Relaxed structures from a DFT study of a free-standing 0.89 nm thick (111) film of Ir (Fm-3m); 4 atomic layers

They can include metastable forms, forms that only their symmetry keeps from distorting, and reference structures, such as a clean host or a free molecule. Many lattices were held, and may come from another functional.

A film (4 Ir atoms), relaxed in PBEsol:
4
Lattice="2.724 0 0 1.362 2.3591 0 0 0 21.7" pbc="T T F"
Ir 0 0 7.595
Ir 2.724 1.573 9.759
Ir 1.362 0.786 11.941
Ir 0 0 14.105

A film (4 Ir atoms), relaxed in r2SCAN:
4
Lattice="2.724 0 0 1.362 2.3591 0 0 0 21.7" pbc="T T F"
Ir 0 0 7.568
Ir 2.724 1.573 9.752
Ir 1.362 0.786 11.948
Ir 0 0 14.132
